Relaxed crystal structures

KSmP2S6 (P21), relaxed in r2SCAN:
{"group": "P2_1", "cell": {"a": 6.549, "b": 7.442, "c": 10.041, "beta": 92.88}, "sites": [["K", "2a", 0.1916, 0, 0.5007], ["Sm", "2a", 0.2867, 0.225, 0.9971], ["P", "2a", 0.1729, 0.7135, 0.8296], ["P", "2a", 0.3001, 0.4916, 0.7093], ["S", "2a", 0.0949, 0.2992, 0.2516], ["S", "2a", 0.0979, 0.2917, 0.7312], ["S", "2a", 0.1343, 0.5989, 0.0124], ["S", "2a", 0.3324, 0.579, 0.5265], ["S", "2a", 0.3982, 0.9051, 0.834], ["S", "2a", 0.4449, 0.923, 0.1732]]}

PbSnP2S6 (P21), relaxed in r2SCAN:
{"group": "P2_1", "cell": {"a": 6.649, "b": 7.623, "c": 9.389, "beta": 91.21}, "sites": [["Pb", "2a", 0.2131, 0.982, 0.4923], ["Sn", "2a", 0.2992, 0.2577, 1.0195], ["P", "2a", 0.191, 0.7049, 0.8194], ["P", "2a", 0.3094, 0.4921, 0.6819], ["S", "2a", 0.0682, 0.2903, 0.2777], ["S", "2a", 0.0967, 0.3031, 0.688], ["S", "2a", 0.1497, 0.6012, 0.0146], ["S", "2a", 0.3526, 0.6009, 0.4888], ["S", "2a", 0.3987, 0.8999, 0.8109], ["S", "2a", 0.4346, 0.9156, 0.2158]]}

KCuP2S6 (I4/mcm), relaxed in r2SCAN:
{"group": "I4/mcm", "cell": {"a": 7.565, "c": 17.138}, "sites": [["K", "4a", 0, 0, 0.25], ["Cu", "4b", 0, 0.5, 0.25], ["P", "8g", 0, 0.5, 0.085], ["S", "8h", 0.3551, 0.8551, 0], ["S", "16l", 0.1537, 0.6537, 0.1521]]}

LiCuP2S6 (P42/m), relaxed in r2SCAN:
{"group": "P4_2/m", "cell": {"a": 5.426, "c": 15.087}, "sites": [["Cu", "2e", 0, 0, 0.25], ["Li", "2f", 0.5, 0.5, 0.25], ["P", "4i", 0, 0.5, 0.0948], ["S", "4j", 0.2125, 0.3052, 0], ["S", "8k", 0.7821, 0.2651, 0.1615]]}

CuPS3 (P42/mnm), no spin, relaxed in r2SCAN:
{"group": "P4_2/mnm", "cell": {"a": 5.317, "c": 14.893}, "sites": [["Cu", "4d", 0, 0.5, 0.25], ["P", "4e", 0, 0, 0.0958], ["S", "4f", 0.2087, 0.2087, 0], ["S", "8j", 0.2673, 0.2673, 0.3365]]}

YCuP2S6 (P21), relaxed in r2SCAN:
{"group": "P2_1", "cell": {"a": 6.512, "b": 7.325, "c": 9.459, "beta": 91.88}, "sites": [["Cu", "2a", 0.5259, 0.285, 0.4036], ["Y", "2a", 0.2807, 0.1367, 0.995], ["P", "2a", 0.1678, 0.6181, 0.8212], ["P", "2a", 0.3139, 0.3939, 0.7012], ["S", "2a", 0.0971, 0.2043, 0.2632], ["S", "2a", 0.1196, 0.1879, 0.7062], ["S", "2a", 0.1262, 0.5024, 0.0153], ["S", "2a", 0.3746, 0.513, 0.5114], ["S", "2a", 0.4036, 0.8125, 0.8273], ["S", "2a", 0.4374, 0.831, 0.169]]}

CsRbP2S6 (Pmmn), relaxed in r2SCAN:
{"group": "Pmmn", "origin": 1, "cell": {"a": 7.145, "b": 9.44, "c": 8.884}, "sites": [["Rb", "2b", 0, 0.5, 0.9917], ["Cs", "2b", 0, 0.5, 0.5135], ["P", "4e", 0, 0.1572, 0.2391], ["S", "2a", 0, 0, 0.0639], ["S", "2a", 0, 0, 0.4144], ["S", "8g", 0.2369, 0.264, 0.2395]]}

CsTlP2S6 (Pmmn), relaxed in r2SCAN:
{"group": "Pmmn", "origin": 1, "cell": {"a": 7.154, "b": 9.221, "c": 8.642}, "sites": [["Tl", "2b", 0, 0.5, 1.0087], ["Cs", "2b", 0, 0.5, 0.5298], ["P", "4e", 0, 0.1609, 0.2318], ["S", "2a", 0, 0, 0.0523], ["S", "2a", 0, 0, 0.4119], ["S", "8g", 0.2352, 0.2726, 0.2329]]}

CsSmP2S6 (P21), relaxed in r2SCAN:
{"group": "P2_1", "cell": {"a": 6.623, "b": 7.404, "c": 11.168, "beta": 99.34}, "sites": [["Cs", "2a", 0.2565, 0, 0.5254], ["Sm", "2a", 0.2818, 0.179, 0.999], ["P", "2a", 0.1446, 0.669, 0.8429], ["P", "2a", 0.2529, 0.4415, 0.7377], ["S", "2a", 0.135, 0.2536, 0.2298], ["S", "2a", 0.0514, 0.2451, 0.7543], ["S", "2a", 0.136, 0.555, 0.0097], ["S", "2a", 0.2706, 0.521, 0.5705], ["S", "2a", 0.3713, 0.8594, 0.8491], ["S", "2a", 0.4774, 0.8728, 0.1537]]}

CsCuP2S6 (I4/mcm), relaxed in r2SCAN:
{"group": "I4/mcm", "cell": {"a": 8.199, "c": 17.146}, "sites": [["Cs", "4a", 0, 0, 0.25], ["Cu", "4b", 0, 0.5, 0.25], ["P", "8g", 0, 0.5, 0.0848], ["S", "8h", 0.3659, 0.8659, 0], ["S", "16l", 0.1417, 0.6417, 0.1511]]}

CsCuP2S6 (I4/mcm), no spin, relaxed in r2SCAN:
{"group": "I4/mcm", "cell": {"a": 8.862, "c": 16.899}, "sites": [["Cs", "4c", 0, 0, 0], ["Cu", "4b", 0, 0.5, 0.25], ["P", "8g", 0, 0.5, 0.0886], ["S", "8h", 0.3764, 0.8764, 0], ["S", "16l", 0.1335, 0.6335, 0.151]]}

KCuP2S6 (I4/mcm), no spin, relaxed in r2SCAN:
{"group": "I4/mcm", "cell": {"a": 8.151, "c": 16.969}, "sites": [["K", "4c", 0, 0, 0], ["Cu", "4b", 0, 0.5, 0.25], ["P", "8g", 0, 0.5, 0.0891], ["S", "8h", 0.3656, 0.8656, 0], ["S", "16l", 0.1449, 0.6449, 0.1514]]}
